Relaxed structures: amorphous Si63Zn25Al12 oxide

A learned potential made each cell by melting and quenching, and DFT then relaxed it at 0 K.

A cell of the glass, with its volume free (Al4O61Si23Zn9), relaxed in r2SCAN+rVV10:
97
Lattice="10.9802 0 0 0 10.9802 0 0 0 10.9802" pbc="T T T"
O 5.503 3.22 0.013
O 6.472 7.921 0.049
O 3.804 1.163 0.053
O 5.035 5.758 0.068
Si 5.407 1.636 0.268
Zn 9.864 9.783 0.409
Si 1.636 8.181 0.481
Si 9.399 3.618 0.82
O 2.33 3.941 0.782
O 0.147 8.604 0.767
Al 1.279 2.487 0.932
O 1.894 6.608 0.871
O 9.033 5.175 1.135
Si 5.749 6.88 1.056
O 8.389 2.536 1.373
O 10.877 3.434 1.463
O 2.626 9.115 1.487
Zn 3.083 0.3 1.845
O 5.649 1.246 1.765
Zn 1.122 5.093 1.885
O 1.353 1.045 1.965
O 6.813 6.173 2.026
O 4.625 7.512 1.988
O 9.082 7.573 2.104
Si 8.41 6.119 2.27
Zn 8.712 1.001 2.39
O 9.572 10.137 2.424
Si 3.716 8.661 2.653
O 4.521 10.049 2.879
Si 9.573 8.685 3.194
Zn 0.366 10.82 3.238
Al 5.322 0.607 3.35
O 7.236 0.505 3.577
O 3.682 1.441 3.615
O 0.423 5.563 3.631
O 8.719 5.535 3.748
O 0.056 8.577 3.859
O 3.013 8.115 4.001
O 9.989 1.123 4.066
O 8.406 8.53 4.317
Zn 1.268 7.159 4.397
Si 10.094 5.204 4.551
O 1.87 10.703 4.564
Si 2.508 1.233 4.743
O 1.273 2.305 4.745
O 10.003 3.649 4.932
Si 10.666 2.184 5.057
Si 7.269 0.532 5.177
O 5.622 0.603 5.223
Zn 2.615 9.215 5.558
Si 7.863 8.689 5.811
O 10.168 6.068 5.916
O 6.367 8.083 5.941
O 7.767 1.884 6.003
O 7.852 10.308 6.048
O 3.109 1.284 6.226
O 1.923 6.667 6.16
Zn 6.831 3.715 6.511
O 6.901 5.521 6.484
O 10.312 1.75 6.641
Al 4.72 1 6.655
O 4.451 6.528 6.702
O 3.157 4.257 6.833
Si 6.023 6.79 6.894
O 8.738 7.979 6.947
Si 3.013 5.878 7.007
O 5.306 2.63 7.115
Si 8.854 1.882 7.303
Si 9.848 6.857 7.306
O 2.813 8.892 7.452
O 4.866 10.616 7.644
O 8.454 3.397 7.817
Si 4.085 3.44 7.862
O 0.074 7.66 7.946
O 8.404 0.847 8.419
O 9.321 5.788 8.428
Al 1.714 7.738 8.377
O 6.288 7.239 8.45
Si 3.746 9.819 8.469
O 2.543 6.134 8.598
O 3.321 2.397 8.778
O 4.797 4.528 8.83
Si 8.678 4.473 9.065
O 2.677 10.85 9.097
O 7.213 9.616 9.173
Si 6.157 8.444 9.513
O 4.614 8.958 9.54
Si 7.659 0.113 9.683
O 7.236 4.803 9.731
Si 2.69 1.307 9.782
O 2.03 8.397 9.934
O 6.31 0.933 10.1
O 9.553 3.671 10.149
Si 5.714 4.557 10.163
O 1.282 1.755 10.327
Zn 2.735 5.399 10.525
O 8.654 0.033 10.92

A cell of the glass, with its volume free (Al4O61Si23Zn9), relaxed in r2SCAN+rVV10:
97
Lattice="10.9139 0 0 0 10.9139 0 0 0 10.9139" pbc="T T T"
O 6.254 3.703 0.016
Si 1.098 3.626 0.112
O 8.907 6.474 0.138
O 3.789 5.347 0.295
O 4.188 8.088 0.308
O 7.465 10.774 0.688
O 1.159 2.203 0.896
Al 9.689 7.925 0.88
O 6.259 6.809 0.986
O 2.037 9.448 0.987
O 1.407 4.847 1.217
Si 7.743 6.346 1.301
O 9.891 0.681 1.446
Si 6.873 3.487 1.485
O 7.812 2.227 1.578
Si 2.849 5.444 1.64
Si 8.306 0.708 1.764
O 7.765 4.816 1.77
Si 0.149 1.657 2.05
O 0.082 7.609 1.996
O 8.459 7.499 2.25
Al 1.661 8.356 2.249
O 2.786 6.954 2.271
O 10.28 2.97 2.642
O 5.721 3.333 2.586
O 3.494 4.593 2.867
O 5.662 8.97 2.851
O 7.931 0.053 3.211
O 0.877 0.892 3.219
Zn 4.643 7.418 3.187
Zn 7.53 8.973 3.312
Zn 10.196 6.407 3.426
Si 4.95 4.391 3.539
Zn 5.048 10.545 3.484
O 5.757 5.782 3.677
O 1.872 9.246 3.739
O 3.608 0.78 3.91
Si 9.641 3.261 4.098
O 9.172 4.853 4.06
Al 1.999 0.053 4.169
O 8.519 2.146 4.508
O 6.029 0.976 4.651
Zn 7.471 5.796 4.718
O 7.869 7.68 4.836
O 0.478 6.717 4.925
Si 7.646 0.804 5.008
Al 4.526 1.827 5.027
O 4.842 3.612 4.973
O 3.754 7.443 4.968
O 10.872 3.101 5.147
Zn 1.935 8.022 5.19
O 8.034 10.129 5.424
O 1.819 0.044 5.909
Si 7.455 8.731 6.043
O 5.786 8.873 5.972
O 7.416 4.524 6.222
Si 4.705 7.694 6.259
O 3.615 1.949 6.477
Si 0.291 6.186 6.455
O 7.535 1.238 6.643
Si 0.217 3.331 6.72
Zn 5.464 4.469 6.698
O 5.514 6.368 6.682
O 0.996 4.775 6.825
O 9.631 6.01 6.789
Si 2.305 1.142 6.984
Si 8.651 4.747 7.243
O 1.164 7.375 7.24
O 1.088 2.163 7.351
O 9.668 3.492 7.439
O 3.641 8.191 7.403
O 7.895 8.277 7.495
Si 6.975 0.913 8.093
O 5.465 0.258 8.166
Zn 6.897 6.875 8.229
Si 2.463 7.507 8.268
O 2.773 0.494 8.391
O 6.788 2.441 8.708
O 7.987 5.198 8.651
O 2.795 6.01 8.742
O 4.709 4.164 8.829
O 7.927 10.893 9.027
Si 4.188 0.52 9.152
O 5.444 6.683 9.392
O 2.156 8.46 9.517
Si 5.611 3.021 9.632
Si 3.435 4.875 9.676
O 2.302 3.731 9.916
O 4.558 1.866 9.998
Zn 9.241 4.885 9.996
O 6.661 8.811 10.209
Si 7.875 9.882 10.304
O 3.991 10.343 10.292
O 10.596 3.805 10.358
Si 5.616 7.638 10.635
Si 3.049 9.126 10.723
O 9.273 9.164 10.695

A cell of the glass, with its volume free (Al4O61Si23Zn9), relaxed in r2SCAN+rVV10:
97
Lattice="10.9635 0 0 0 10.9635 0 0 0 10.9635" pbc="T T T"
Si 9.023 10.643 0.034
O 8.518 9.034 0.132
O 4.187 9.689 0.072
O 2.176 4.383 0.34
O 5.992 7.281 0.417
O 5.587 4.497 0.547
Si 2.912 5.797 0.53
O 1.706 6.808 0.624
Si 1.096 8.264 0.716
O 0.635 2.329 1.136
Si 4.315 1.562 1.318
Si 1.878 3.29 1.475
O 10.675 8.305 1.467
O 2.086 9.272 1.546
O 9.181 0.083 1.622
Si 3.647 9.648 1.61
O 8.226 6.513 1.724
Al 8.951 8.11 1.708
O 5.776 2.057 1.76
O 3.332 2.713 1.783
Si 6.057 3.656 1.852
O 7.632 3.848 1.911
O 3.737 5.981 1.941
O 3.657 0.269 2.095
O 10.013 4.649 2.159
Zn 6.003 7.705 2.275
Si 8.531 5.106 2.43
Al 10.669 3.112 2.451
O 7.479 8.879 2.645
O 4.473 8.868 2.728
O 1.32 3.81 2.947
Si 9.779 0.365 3.103
O 5.255 4.236 3.169
O 0.296 10.55 3.298
O 9.96 1.91 3.444
Si 4.362 5.563 3.37
Zn 2.04 0.444 3.541
O 9.573 8.193 3.636
O 1.564 7.683 3.726
Al 0.244 8.826 3.931
O 8.12 5.156 4.011
O 5.34 6.739 3.95
Si 8.257 9.067 4.057
O 8.759 10.614 4.187
O 3.05 5.414 4.382
O 2.827 1.947 4.53
Zn 4.288 8.991 4.733
Zn 1.911 3.598 4.767
Si 2.09 6.708 4.857
O 3.226 10.541 4.891
O 7.15 2.865 5.253
Si 8.008 4.26 5.355
O 7.481 8.544 5.373
O 0.203 9.178 5.63
Si 3.488 0.994 5.714
O 0.904 6.032 5.729
Zn 6.323 6.75 5.67
O 9.484 3.868 5.845
O 5.042 1.452 5.928
O 3.108 7.54 5.862
O 0.964 3.112 6.33
O 5.382 9.42 6.34
Si 6.516 1.879 6.423
O 7.366 5.323 6.394
O 7.368 0.513 6.799
Al 7.429 9.67 6.844
Si 10.534 3.551 7.012
O 4.888 5.97 6.976
O 2.715 1.011 7.103
Si 10.607 9.065 7.11
Si 3.602 6.851 7.339
Zn 0.919 1.299 7.359
Si 0.714 6.18 7.371
O 9.078 9.418 7.357
O 10.958 7.577 7.711
O 6.706 2.748 7.812
O 10.124 2.211 7.881
Zn 6.325 4.681 7.914
O 10.795 4.925 7.881
O 2.259 6.138 7.915
Si 5.058 9.272 7.914
O 0.505 10.206 8.002
O 3.972 8.134 8.264
O 6.612 8.938 8.367
Zn 8.324 1.5 8.488
O 4.601 10.632 8.642
O 6.55 5.866 9.375
Si 0.817 10.204 9.609
O 2.177 0.094 9.817
Zn 7.134 8.149 10.039
Si 3.782 10.907 9.984
O 8.055 0.544 10.082
O 1.066 8.708 10.119
O 3.97 6.032 10.295
O 10.543 10.806 10.412
Si 5.572 5.883 10.637
O 4.295 1.302 10.692

A cell of the glass, with its volume free (Al6O64Si23Zn9), relaxed in r2SCAN+rVV10:
102
Lattice="11.2481 0 0 0 11.2481 0 0 0 11.2481" pbc="T T T"
O 6.626 11.01 0.025
Si 1.181 11.134 0.142
O 9.025 1.712 0.219
O 1.054 1.466 0.292
Si 7.827 2.775 0.334
Al 1.736 3.013 0.588
O 0.527 4.334 0.661
O 2.59 10.508 0.657
O 3.785 6.348 0.838
O 11.188 10.41 0.881
Zn 9.35 0.181 1.131
O 4.581 0.999 1.119
O 9.93 7.875 1.193
Si 3.56 11.184 1.768
O 7.437 3.014 1.899
Al 10.637 9.196 2.081
O 2.244 3.235 2.306
Zn 1.238 5.038 2.318
Al 4.114 6.236 2.535
O 4.406 10.014 2.465
O 9.323 10.245 2.599
O 2.513 0.622 2.804
O 2.33 6.484 3.001
O 0.663 8.648 3.073
O 5.006 7.572 3.198
Si 2.014 2.032 3.377
Si 7.875 2.758 3.422
O 4.682 4.835 3.41
O 0.398 1.988 3.593
O 9.395 3.307 3.581
Si 4.439 8.963 3.692
O 7.941 1.17 3.847
Si 1.734 7.777 3.841
O 4.984 1.386 3.964
Zn 6.379 0.172 4.203
O 0.287 4.608 4.19
Si 10.773 3.113 4.345
O 2.954 8.718 4.341
O 6.972 3.715 4.358
Zn 9.216 10.803 4.351
Si 5.559 4.445 4.678
O 2.662 2.292 4.838
O 5.326 9.769 4.815
O 1.019 7.085 5.134
Si 4.205 1.942 5.223
O 9.544 8.871 5.194
Si 0.142 5.759 5.391
O 9.826 6.167 5.436
O 4.851 3.369 5.742
O 5.794 5.704 5.669
O 10.338 0.1 5.764
O 10.641 2.739 5.905
Si 9.204 7.555 6.065
O 4.304 0.832 6.448
O 7.659 7.335 6.412
Zn 10.941 9.558 6.413
Al 5.161 10.483 6.415
O 6.862 11.022 6.424
Si 10.221 1.396 6.727
O 0.713 5.024 6.687
Si 6.471 6.389 6.959
O 8.683 1.647 7.149
O 10.045 7.832 7.438
O 1.182 9.971 7.492
Si 7.401 0.777 7.608
O 5.403 7.319 7.711
Zn 5.941 3.653 7.762
O 4.47 9.708 7.775
O 6.186 1.777 7.93
O 11.145 1.066 8.011
O 6.975 5.215 7.992
O 2.491 1.081 8.215
Si 1.231 0.166 8.319
Al 4.218 1.382 8.279
Si 0.875 5.267 8.27
O 4.186 3.17 8.454
O 1.132 6.852 8.532
Si 5.06 8.543 8.723
O 1.796 4.141 8.884
Al 10.466 7.021 8.931
O 7.855 11.151 8.892
O 10.635 5.2 8.995
Zn 1.48 8.707 9.069
O 6.428 9.042 9.432
Si 3.292 4.006 9.512
O 3.921 5.476 9.584
O 4.677 0.602 9.757
O 3.977 8.017 9.848
O 1.15 10.694 9.81
Zn 7.461 5.68 9.965
O 8.983 6.971 10.028
O 10.965 8.345 10.033
Si 7.349 10.179 10.084
Si 4.466 6.582 10.653
O 6.045 6.566 10.741
O 8.371 4.15 10.846
Zn 10.257 4.411 10.807
O 8.666 9.559 10.812
O 6.406 2.343 10.893
O 3.152 3.282 10.914
Si 9.589 8.214 10.927
Si 5.524 0.973 11.043

A cell of the glass, with its volume free (Al4O64Si24Zn10), relaxed in r2SCAN+rVV10:
102
Lattice="11.3978 0 0 0 11.3978 0 0 0 11.3978" pbc="T T T"
Si 0.774 4.885 0.025
Zn 0.704 9.985 0.022
Si 3.386 3.526 0.182
Si 5.459 5.912 0.204
O 0.326 7.995 0.303
O 2.438 10.728 0.287
Si 10.36 7.092 0.748
O 0.347 1.468 0.784
O 2.044 4.242 0.776
O 10.974 5.582 0.842
O 10.386 10.577 0.867
Zn 2.501 0.978 1.083
O 3.732 2.314 1.168
O 7.334 0.536 1.334
Si 10.829 0.439 1.806
O 5.343 6.138 1.795
O 9.737 7.445 2.19
O 9.582 1.118 2.534
Si 7.997 0.643 2.805
O 0.536 11.304 2.848
O 1.158 6.033 2.996
Si 6.09 5.562 3.095
O 7.626 6.048 3.142
O 5.887 3.954 3.302
Si 9.115 6.577 3.414
O 7.441 1.919 3.668
O 10.046 5.29 3.719
O 7.822 10.707 3.65
Si 0.248 5.091 3.92
O 0.624 3.547 4.134
O 5.279 6.284 4.293
Zn 1.762 7.248 4.284
O 0.368 8.568 4.279
Al 0.361 10.406 4.308
Si 6.378 2.83 4.406
O 3.107 4.632 4.708
O 9.183 7.616 4.681
O 5.245 1.908 5.143
Al 1.982 3.386 5.191
Si 4.136 5.698 5.243
Si 10.404 8.526 5.222
O 10.167 10.141 5.163
O 1.749 10.642 5.246
O 2.66 1.859 5.47
O 0.605 5.797 5.453
Zn 7.976 10.445 5.468
O 7.019 3.727 5.603
O 3.317 7.132 5.61
Si 4.057 1.514 6.179
O 7.276 6.133 6.546
O 4.846 5.079 6.552
Si 2.459 10.61 6.647
O 3.947 11.296 6.567
Si 6.45 4.792 6.668
O 10.759 8.049 6.712
O 7.308 9.124 6.831
O 7.592 0.353 6.892
O 1.484 3.839 6.962
Si 0.91 5.365 6.994
Si 3.052 7.562 7.213
O 2.579 9.08 7.185
Al 7.552 7.547 7.446
O 4.07 2.266 7.635
O 1.989 6.42 7.624
O 10.23 0.471 7.715
O 10.956 5.6 7.826
O 1.537 11.391 7.768
Si 8.649 0.819 8.013
Si 10.528 7.161 8.042
O 4.378 7.397 8.096
O 8.597 2.422 8.233
O 6.484 4.095 8.15
Zn 6.688 10.314 8.222
Zn 2.208 2.663 8.409
O 8.982 7.212 8.421
Si 0.163 0.192 8.605
Si 7.765 3.535 9.062
O 6.744 7.394 9.067
O 0.045 7.825 9.149
Zn 5.013 2.98 9.19
O 8.099 11.295 9.318
O 0.567 1.598 9.421
Si 5.224 7.869 9.401
O 8.651 4.763 9.49
O 5.195 9.52 9.482
O 11.194 10.511 9.724
O 3.2 2.971 10.03
Al 8.146 6.381 10.02
O 6.772 2.726 10.112
O 2.39 8.473 10.071
Si 1.144 7.544 10.282
O 1.409 5.954 10.381
Zn 3.59 9.885 10.506
O 0.04 3.684 10.634
Zn 9.425 10.925 10.648
O 9.593 1.655 10.771
Si 11.116 2.133 10.77
O 4.774 7.181 10.792
O 9.269 7.268 11.015
O 6.96 5.773 11.165
O 4.597 4.571 11.295
Zn 7.636 1.669 11.369

A cell of the glass, with its volume free (Al4O61Si23Zn9), relaxed in r2SCAN+rVV10:
97
Lattice="11.1002 0 0 0 11.1002 0 0 0 11.1002" pbc="T T T"
Si 6.786 3.832 0.042
O 10.653 4.227 0.273
O 1.483 2.09 0.555
O 10.064 6.8 0.576
Al 4.758 0.338 0.687
O 8.669 9.459 0.68
O 8.008 3.139 0.762
O 4.86 7.141 0.808
O 6.209 4.964 1.006
Si 2.677 8.985 1.086
O 4.097 9.844 1.141
O 6.431 0.371 1.197
Zn 3.129 3.054 1.214
O 1.402 9.959 1.301
O 3.506 4.919 1.403
Al 9.449 3.702 1.51
Si 4.923 5.703 1.571
O 3.998 1.42 1.961
Si 0.756 2.24 2.055
O 10.278 2.344 2.123
Si 9.964 6.57 2.212
Si 8.991 9.324 2.249
Zn 4.924 8.447 2.312
O 2.782 8.035 2.418
O 9.367 5.129 2.52
Zn 1.858 5.274 2.629
Si 6.895 0.28 2.709
O 1.662 3.414 2.712
O 0.415 6.773 2.736
O 9.014 7.783 2.731
O 10.383 9.981 2.739
Si 0.8 10.46 2.722
O 1.067 0.895 2.912
O 7.844 10.137 3.054
O 5.269 5.868 3.156
Si 4.291 1.16 3.547
O 7.414 1.58 3.547
O 5.449 11.018 3.551
Al 1.481 7.736 3.837
O 6.032 8.221 3.841
O 1.626 9.7 3.971
O 5.052 2.421 4.221
O 2.432 6.23 4.247
Si 5.902 6.692 4.398
O 3.1 0.706 4.47
Si 6.549 2.136 4.816
O 7.101 5.972 5.199
Zn 5.821 9.732 5.164
Si 2.508 10.513 5.26
O 0.556 7.811 5.379
O 7.144 3.423 5.494
O 4.708 6.72 5.503
Si 3.224 6.049 5.627
O 3.83 9.621 5.619
O 6.418 0.929 5.957
O 3.165 4.643 6.338
Si 6.997 4.802 6.355
O 1.518 10.917 6.395
O 2.724 7.285 6.624
O 6.503 8.716 6.698
Si 1.092 7.544 6.852
Zn 4.368 8.29 6.981
O 8.299 4.785 7.31
O 5.689 4.858 7.268
Si 6.858 0.868 7.547
O 8.486 0.916 7.534
O 0.763 6.108 7.54
Al 4.088 4.468 7.822
O 0.996 8.685 7.98
Zn 0.535 10.574 7.955
O 6.173 10.688 8.22
Si 6.49 9.096 8.296
O 6.272 2.045 8.477
O 3.911 3.006 8.717
O 10.946 1.072 8.798
Si 1.561 5.407 8.785
O 5.146 8.275 8.799
Si 9.338 1.318 8.883
O 1.217 3.886 8.858
Si 8.555 4.41 8.851
O 3.209 5.73 8.89
O 9.175 2.918 9.096
O 7.772 8.983 9.299
O 9.571 5.551 9.372
Si 4.975 2.119 9.494
O 7.201 4.52 9.731
O 10.385 9.462 9.754
Zn 0.762 2.476 9.936
Zn 0.729 8.285 9.911
O 8.693 0.336 10.019
O 0.888 6.22 10.098
Zn 4.058 7.267 10.068
O 4.381 0.769 10.157
Si 8.894 9.807 10.206
Si 10.539 5.643 10.646
O 2.501 8.315 10.73
O 5.491 2.883 10.86
